Relaxed surfaces of BaAl2C2 (I4/mcm)

Miller indices refer to the conventional cell with roughly a = 6.6 Å, c = 7.5 Å. A slab's termination, or an adsorbate's site, needn't be the most stable one. Unless it was free, the lattice is the bulk crystal's, which may come from another functional.

A (001) slab (24 Al, 12 Ba and 24 C atoms), relaxed in r2SCAN:
60
Lattice="9.3572 0 0 0 9.3572 0 0 0 28.9958" pbc="T T F"
Ba 0 0 8.187
Ba 4.679 0 8.187
C 7.018 0.895 9.625
C 2.339 8.462 9.625
C 0.814 2.235 10.031
C 3.865 2.235 10.031
Al 5.765 2.459 9.968
Al 8.271 2.459 9.968
Al 2.339 3.552 9.968
Al 7.018 5.805 9.968
Al 1.087 6.898 9.968
Al 3.592 6.898 9.968
C 5.492 7.123 10.031
C 8.544 7.123 10.031
Al 2.339 1.018 10.052
Al 7.018 8.339 10.052
C 7.018 3.91 10.385
C 2.339 5.447 10.385
Ba 0 4.679 12.171
Ba 4.679 4.679 12.171
Ba 0 0 12.389
Ba 4.679 0 12.389
C 2.339 0.815 14.306
C 7.018 8.542 14.306
Al 7.018 1.093 14.51
Al 1.096 2.339 14.498
Al 3.583 2.339 14.498
C 5.489 2.339 14.498
C 8.547 2.339 14.498
Al 7.018 3.586 14.486
Al 2.339 5.771 14.486
C 0.81 7.018 14.498
C 3.868 7.018 14.498
Al 5.774 7.018 14.498
Al 8.262 7.018 14.498
Al 2.339 8.264 14.51
C 2.339 3.864 14.69
C 7.018 5.493 14.69
Ba 0 4.679 16.606
Ba 4.679 4.679 16.606
Ba 0 0 16.825
Ba 4.679 0 16.825
C 7.018 0.768 18.611
C 2.339 8.589 18.611
Al 2.339 3.66 18.943
Al 7.018 5.697 18.943
Al 2.339 1.126 19.028
Al 5.765 2.219 19.028
Al 8.271 2.219 19.028
C 0.814 2.444 18.965
C 3.865 2.444 18.965
C 5.492 6.913 18.965
C 8.544 6.913 18.965
Al 1.087 7.138 19.028
Al 3.592 7.138 19.028
Al 7.018 8.231 19.028
C 7.018 3.783 19.371
C 2.339 5.574 19.371
Ba 0 4.679 20.809
Ba 4.679 4.679 20.809
